Relaxed structures: P63/mmc RhTe(10-10) on P4/mmm MnPt(110)

2 cells of RhTe(10-10) on 3 of MnPt(110), with [1-210] along [1-10]; the film is strained by −0.2% and −3.9% in the plane and +2.5% along its normal. The learned potential PET-MAD placed the film on the substrate, for up to three pairs of terminations. DFT then relaxed up to 6 Å on each side of the interface, with the rest of the substrate held and the rest of the film rigid, and the same atoms of each slab alone.

The interface (18 Mn, 18 Pt, 16 Rh and 16 Te atoms), relaxed in r2SCAN+rVV10:
68
Lattice="0 3.9959 0 -10.9465 0 0 0 0 38.4" pbc="T T F"
Pt -9.122 0 6.801
Pt -5.473 0 6.801
Pt -1.824 0 6.801
Mn -7.298 1.998 6.801
Mn -3.649 1.998 6.801
Mn 0 1.998 6.801
Mn -7.298 0 8.799
Mn -3.649 0 8.799
Mn 0 0 8.799
Pt -9.122 1.998 8.799
Pt -5.473 1.998 8.799
Pt -1.824 1.998 8.799
Pt -9.122 0 10.797
Pt -5.473 0 10.797
Pt -1.824 0 10.797
Mn -7.298 1.998 10.797
Mn -3.649 1.998 10.797
Mn 0 1.998 10.797
Pt -9.122 1.995 12.8
Pt -5.481 1.997 12.785
Pt -1.816 1.997 12.785
Mn -10.939 3.994 12.792
Mn -7.305 3.994 12.792
Mn -3.648 3.994 12.789
Mn -7.288 1.99 14.812
Mn -3.648 1.993 14.767
Mn -0.008 1.99 14.812
Pt -9.122 3.987 14.781
Pt -5.482 3.991 14.758
Pt -1.815 3.991 14.759
Pt -9.121 1.983 16.715
Pt -5.435 1.986 16.74
Pt -1.861 1.986 16.741
Mn -3.648 3.985 16.706
Mn -7.242 3.975 16.836
Mn -0.053 3.974 16.837
Rh -5.41 0.007 18.743
Rh -1.884 0.005 18.744
Rh -7.273 1.988 18.813
Rh -0.021 1.985 18.812
Te -9.119 0.051 18.973
Te -3.646 1.983 18.998
Te -6.384 2.953 21.051
Te -0.895 2.958 21.052
Te -9.11 0.841 22.231
Te -3.637 0.839 22.206
Rh -10.473 2.84 23.391
Rh -7.748 2.838 23.392
Rh -4.996 2.808 23.355
Rh -2.278 2.804 23.356
Te -6.373 0.831 24.564
Te -0.9 0.831 24.564
Te -9.109 2.828 25.713
Te -3.635 2.828 25.713
Rh -10.477 0.834 26.929
Rh -7.745 0.825 26.93
Rh -5.004 0.834 26.929
Rh -2.272 0.825 26.93
Te -6.374 2.827 28.077
Te -0.901 2.827 28.077
Te -9.11 0.825 29.311
Te -3.636 0.825 29.311
Rh -10.509 2.828 30.339
Rh -7.711 2.816 30.337
Rh -5.036 2.828 30.339
Rh -2.238 2.816 30.337
Te -6.376 0.825 31.623
Te -0.903 0.825 31.623

The strained slab of P63/mmc RhTe(10-10) alone (16 Rh and 16 Te atoms), relaxed in r2SCAN+rVV10:
32
Lattice="0 3.9959 0 -10.9465 0 0 0 0 26.88" pbc="T T F"
Te -9.1 2.797 7.054
Te -3.627 2.797 7.054
Rh -10.463 0.8 8.272
Rh -7.739 0.798 8.272
Rh -4.988 0.798 8.271
Rh -2.264 0.8 8.271
Te -6.364 2.797 9.293
Te -0.891 2.798 9.294
Te -9.099 0.8 10.514
Te -3.626 0.8 10.513
Rh -4.998 2.8 11.649
Rh -10.471 2.8 11.651
Rh -7.732 2.797 11.672
Rh -2.259 2.797 11.67
Te -6.367 0.801 12.862
Te -0.894 0.801 12.862
Te -9.102 2.797 14.011
Te -3.629 2.797 14.011
Rh -10.471 0.803 15.228
Rh -7.739 0.795 15.229
Rh -4.998 0.803 15.228
Rh -2.266 0.795 15.229
Te -6.368 2.796 16.375
Te -0.895 2.796 16.375
Te -9.103 0.794 17.61
Te -3.63 0.794 17.61
Rh -10.503 2.798 18.638
Rh -7.705 2.786 18.636
Rh -5.029 2.798 18.638
Rh -2.232 2.786 18.636
Te -6.37 0.795 19.922
Te -0.897 0.795 19.922
